Relaxed structures: C2/c SrAl4O7(100) on P4/nmm AgLaOS(001)

2 cells of SrAl4O7(100) on 6 of AgLaOS(001), with [001] along [110]; the film is strained by +3.5% and −4.6% in the plane and +0.7% along its normal. The learned potential PET-MAD placed the film on the substrate, for up to three pairs of terminations. DFT then relaxed up to 6 Å on each side of the interface, with the rest of the substrate held and the rest of the film rigid, and the same atoms of each slab alone.

The interface (24 Ag, 48 Al, 24 La, 108 O, 24 S and 12 Sr atoms), relaxed in r2SCAN+rVV10:
240
Lattice="4.0521 4.0521 0 -12.1564 12.1564 0 0 0 50.4" pbc="T T F"
Ag 0.002 4.048 6.793
Ag -4.05 8.1 6.793
Ag 0.002 8.1 6.793
Ag -8.102 12.152 6.793
Ag -4.05 12.152 6.793
Ag -8.102 16.204 6.793
S -0.01 2.021 7.997
S -4.062 6.073 7.997
S -0.01 6.073 7.997
S -8.114 10.125 7.997
S -4.062 10.125 7.997
S -8.114 14.177 7.997
La -2.028 4.052 9.646
La 2.024 4.052 9.646
La -6.08 8.104 9.646
La -2.028 8.104 9.646
La -10.132 12.156 9.646
La -6.08 12.156 9.646
O -0.001 4.051 10.836
O 4.051 4.051 10.836
O -4.053 8.103 10.836
O -0.001 8.103 10.836
O -8.105 12.155 10.836
O -4.053 12.155 10.836
O 2.026 2.026 10.862
O -2.027 6.078 10.862
O 2.026 6.078 10.862
O -6.079 10.13 10.862
O -2.027 10.13 10.862
O -6.079 14.182 10.862
La 0 2.026 12.092
La -4.052 6.078 12.092
La 0 6.078 12.092
La -8.104 10.13 12.092
La -4.052 10.13 12.092
La -8.104 14.182 12.092
S -2.026 4.052 13.627
S 2.026 4.052 13.627
S -6.078 8.104 13.627
S -2.026 8.104 13.627
S -10.13 12.156 13.627
S -6.078 12.156 13.627
Ag 0 0 15.365
Ag -2.026 2.026 15.365
Ag 2.026 2.026 15.365
Ag -4.052 4.052 15.365
Ag 0 4.052 15.365
Ag -6.078 6.078 15.365
Ag -2.026 6.078 15.365
Ag -8.104 8.104 15.365
Ag -4.052 8.104 15.365
Ag -10.13 10.13 15.365
Ag -6.078 10.13 15.365
Ag -8.104 12.156 15.365
S 0 2.026 17.103
S -4.052 6.078 17.103
S 0 6.078 17.103
S -8.104 10.13 17.103
S -4.052 10.13 17.103
S -8.104 14.182 17.103
La -2.026 4.052 18.638
La 2.026 4.052 18.638
La -6.078 8.104 18.638
La -2.026 8.104 18.638
La -10.13 12.156 18.638
La -6.078 12.156 18.638
O 4.044 4.052 19.842
O -6.063 10.135 19.848
O -2.025 2.03 19.882
O 2.015 2.023 19.863
O -0.019 4.04 19.869
O -4.039 4.059 19.921
O -6.074 6.081 19.877
O -2.03 6.07 19.922
O -4.038 8.113 19.866
O -10.133 10.136 19.857
O -8.111 12.162 19.876
O -4.051 12.151 19.855
La 0.014 1.996 21.121
La 0.031 6.038 21.073
La -4.095 6.137 21.098
La -8.091 10.126 21.061
La -4.057 10.139 21.139
La -8.115 14.225 21.086
S -5.973 12.184 22.629
S 1.999 3.837 22.736
S -6.115 8.226 22.65
S -2.115 8.271 22.904
S -10.42 12.039 22.866
S -1.532 3.615 23.33
Ag -3.905 4.015 23.735
Ag -1.727 6.001 23.787
Ag -8.09 12.374 23.756
Ag -6.264 10.236 24.141
Ag -9.712 9.995 24.242
Ag 1.309 5.577 24.346
Sr 0.91 2.131 25.019
O -3.635 5.911 25.098
Sr -5.341 7.454 25.311
O -9.129 13.048 25.601
O -8.783 10.081 26.387
O 0.161 4.223 26.55
O -5.981 10.034 26.476
O -1.141 1.633 26.585
Al -3.324 5.302 26.639
O -7.438 7.588 26.674
Al -9.358 11.662 26.704
O -3.656 8.781 26.783
Al -8.331 14.135 26.846
O 2.435 2.921 27.031
O -2.812 3.762 27.071
Al -7.424 9.276 27.096
Al -4.402 10.322 27.139
Al -1.173 3.282 27.198
Al 1.773 4.492 27.204
O -4.991 5.412 27.447
Al -2.212 8.211 27.427
O -11.009 11.243 27.41
O -2.218 6.457 27.513
O -8.206 12.584 27.746
O -7.213 9.266 28.943
O -0.905 3.261 29.015
O 1.64 4.786 28.983
O -4.491 10.573 28.955
Al -5.081 5.644 29.215
Al -11.175 11.588 29.224
Al -2.042 6.345 29.269
O -2.042 8.19 29.382
Al -8.092 12.551 29.463
O 0.343 0.911 29.818
Al -1.173 1.698 29.849
Al -7.416 7.678 29.801
Al 0.178 4.378 29.896
O -3.496 5.66 29.94
O -5.819 7.019 29.875
Al -6.029 10.323 29.854
O -9.547 11.7 29.933
O -7.969 14.255 29.919
O -0.655 5.881 30.105
O -6.658 11.887 30.09
O 0.406 3.557 31.406
O 2.094 5.921 31.405
Sr 0.357 7.653 31.408
Sr -3.931 7.907 31.407
O -5.672 9.635 31.406
O -3.984 11.999 31.405
Sr -5.721 13.732 31.408
Sr -10.01 13.986 31.407
Al -0.343 3.831 32.944
Al 2.373 5.176 32.943
Al -6.421 9.91 32.944
Al -3.705 11.255 32.943
O 3.044 3.608 32.963
O -1.91 4.503 32.964
O -4.209 5.873 32.953
O -1.669 7.383 32.952
O -3.035 9.686 32.963
O -7.989 10.582 32.964
O -10.287 11.951 32.953
O -7.747 13.461 32.952
Al -2.549 5.982 33.552
Al -1.557 9.046 33.55
Al -8.627 12.061 33.552
Al -7.635 15.124 33.55
O -0.523 2.246 33.785
O 0.784 4.99 33.781
O -6.602 8.324 33.785
O -5.294 11.068 33.781
O -2.638 6.213 35.326
O -1.332 8.957 35.324
O -8.716 12.291 35.326
O -7.411 15.036 35.324
Al -0.298 2.156 35.558
Al 0.694 5.219 35.555
Al -6.376 8.234 35.558
Al -5.384 11.297 35.555
O 1.181 1.517 36.146
O 0.058 6.7 36.142
O -4.898 7.596 36.146
O -6.02 12.778 36.142
O -0.189 3.82 36.153
O 2.355 5.327 36.156
Al -4.228 6.027 36.163
Al -1.51 7.37 36.164
O -6.267 9.898 36.153
O -3.723 11.405 36.156
Al -10.307 12.105 36.163
Al -7.589 13.448 36.164
Sr 2.078 3.295 37.703
Sr -2.211 3.549 37.702
O -3.952 5.277 37.701
O -2.264 7.642 37.7
Sr -4.001 9.374 37.703
Sr -8.289 9.628 37.702
O -10.03 11.355 37.701
O -8.342 13.72 37.7
O -1.169 5.375 38.879
O -7.248 11.453 38.879
Al -1.886 6.884 39.198
Al -7.964 12.962 39.198
O 0.033 2.986 39.313
Al -4.627 5.509 39.288
O 1.648 5.513 39.271
O -6.045 9.064 39.313
Al -10.705 11.587 39.288
O -4.43 11.591 39.271
O 3.938 4.164 39.486
O -2.14 10.243 39.486
Al 0.159 4.704 39.697
Al -5.919 10.783 39.697
Al -0.807 1.602 40.009
Al -6.885 7.68 40.009
O -3.389 6.553 40.087
O -0.719 7.943 40.102
O -9.467 12.631 40.087
O -6.797 14.021 40.102
O 0.063 4.774 41.429
O -6.015 10.852 41.429
Al -3.62 6.918 41.815
Al -9.698 12.996 41.815
O -1.069 1.892 41.893
O -7.147 7.97 41.893
Al -0.582 7.991 41.927
Al -6.66 14.069 41.927
O 1.617 2.342 41.999
O -4.461 8.42 41.999
Al 0.209 3.25 42.351
O -4.657 5.643 42.361
Al -5.869 9.329 42.351
O -10.736 11.721 42.361
Al 1.197 5.71 42.497
O -2.099 7.362 42.53
Al -4.881 11.788 42.497
O -8.177 13.44 42.53
O -3.265 3.268 42.676
O -9.343 9.346 42.676
Sr 3.309 3.485 43.343
Sr -2.769 9.563 43.343
O 1.04 4.328 43.608
O -5.038 10.406 43.608

The strained slab of C2/c SrAl4O7(100) alone (48 Al, 84 O and 12 Sr atoms), relaxed in r2SCAN+rVV10:
144
Lattice="4.0521 4.0521 0 -12.1564 12.1564 0 0 0 32" pbc="T T F"
O -2.908 6.886 6.946
O -8.986 12.964 6.946
Sr 0.902 1.642 7.216
Sr -5.176 7.72 7.216
O -2.651 3.892 7.872
O -8.73 9.97 7.872
O 0.234 3.84 8.024
O -5.844 9.918 8.024
Al -3.062 5.501 8.057
Al -9.14 11.58 8.057
O -1.267 1.513 8.182
O -7.345 7.591 8.182
Al -2.083 7.956 8.209
Al -8.162 14.034 8.209
O 2.592 2.787 8.556
Al -1.285 3.215 8.623
O -3.486 8.865 8.556
Al -7.364 9.293 8.623
Al 1.755 4.29 8.741
O -4.854 5.264 8.665
Al -4.324 10.368 8.741
O -10.932 11.342 8.665
O -1.931 6.434 9.129
O -8.009 12.513 9.129
O -1.151 3.266 10.449
O -7.229 9.344 10.449
O 1.527 4.653 10.467
Al -5.112 5.561 10.548
O -4.551 10.731 10.467
Al -11.19 11.639 10.548
Al -2.022 6.505 10.861
Al -8.1 12.583 10.861
O 0.275 0.97 11.072
O -5.804 7.048 11.072
O -1.901 8.226 11.234
O -7.98 14.304 11.235
Al -1.292 1.65 11.268
O -3.512 5.696 11.282
Al -7.371 7.728 11.268
O -9.591 11.775 11.282
Al 0.022 4.322 11.356
Al -6.056 10.401 11.356
O -0.686 5.837 11.665
O -6.765 11.915 11.665
O 0.394 3.562 12.853
O 2.082 5.927 12.852
Sr 0.345 7.659 12.855
Sr -3.944 7.913 12.854
O -5.684 9.64 12.853
O -3.996 12.005 12.852
Sr -5.733 13.737 12.855
Sr -10.022 13.991 12.854
O 3.031 3.613 14.41
Al -0.355 3.837 14.391
O -1.923 4.509 14.411
Al 2.361 5.182 14.39
O -4.222 5.878 14.401
O -1.681 7.388 14.4
O -3.047 9.691 14.41
Al -6.433 9.915 14.391
O -8.001 10.587 14.411
Al -3.717 11.26 14.39
O -10.3 11.957 14.401
O -7.759 13.466 14.4
Al -2.561 5.988 15
Al -1.569 9.051 14.998
Al -8.639 12.066 15
Al -7.647 15.13 14.998
O -0.536 2.251 15.232
O 0.772 4.995 15.229
O -6.614 8.329 15.232
O -5.307 11.073 15.229
O -2.65 6.218 16.774
O -1.345 8.963 16.771
O -8.728 12.296 16.774
O -7.423 15.041 16.771
Al -0.31 2.161 17.005
Al 0.681 5.224 17.002
Al -6.388 8.24 17.005
Al -5.397 11.302 17.002
O 1.168 1.523 17.594
O -0.201 3.825 17.6
O 2.343 5.333 17.604
Al -4.241 6.032 17.611
O 0.046 6.705 17.589
Al -1.523 7.375 17.612
O -4.91 7.601 17.594
O -6.279 9.903 17.6
O -3.735 11.411 17.604
Al -10.319 12.11 17.611
O -6.032 12.783 17.589
Al -7.601 13.454 17.612
Sr -2.224 3.555 19.149
O -3.964 5.282 19.148
O -2.276 7.647 19.147
Sr -8.302 9.633 19.149
O -10.042 11.361 19.148
O -8.354 13.725 19.147
Sr 2.065 3.301 19.151
Sr -4.013 9.379 19.151
O -1.182 5.38 20.326
O -7.26 11.459 20.326
Al -1.898 6.889 20.645
Al -7.976 12.967 20.645
Al -4.639 5.514 20.736
O 1.636 5.518 20.719
Al -10.718 11.592 20.736
O -4.442 11.596 20.719
O 0.021 2.991 20.761
O -6.057 9.07 20.761
O 3.926 4.17 20.934
O -2.152 10.248 20.934
Al 0.147 4.71 21.145
Al -5.932 10.788 21.145
Al -0.819 1.607 21.456
O -3.401 6.558 21.535
Al -6.897 7.685 21.456
O -0.731 7.948 21.549
O -9.479 12.636 21.535
O -6.81 14.027 21.549
O 0.051 4.779 22.877
O -6.028 10.858 22.877
O -1.081 1.897 23.341
Al -3.632 6.923 23.262
O -7.159 7.975 23.341
Al -9.71 13.001 23.262
O 1.605 2.347 23.447
Al -0.594 7.997 23.375
O -4.474 8.425 23.447
Al -6.672 14.075 23.375
Al 0.197 3.256 23.799
O -4.67 5.648 23.808
Al -5.881 9.334 23.799
O -10.748 11.726 23.808
Al 1.185 5.716 23.945
Al -4.894 11.794 23.945
O -2.111 7.367 23.978
O -8.189 13.445 23.978
O 0.775 7.325 24.124
O -5.303 13.404 24.124
Sr 3.297 3.49 24.791
Sr -2.781 9.568 24.791
O 1.028 4.334 25.056
O -5.05 10.412 25.056
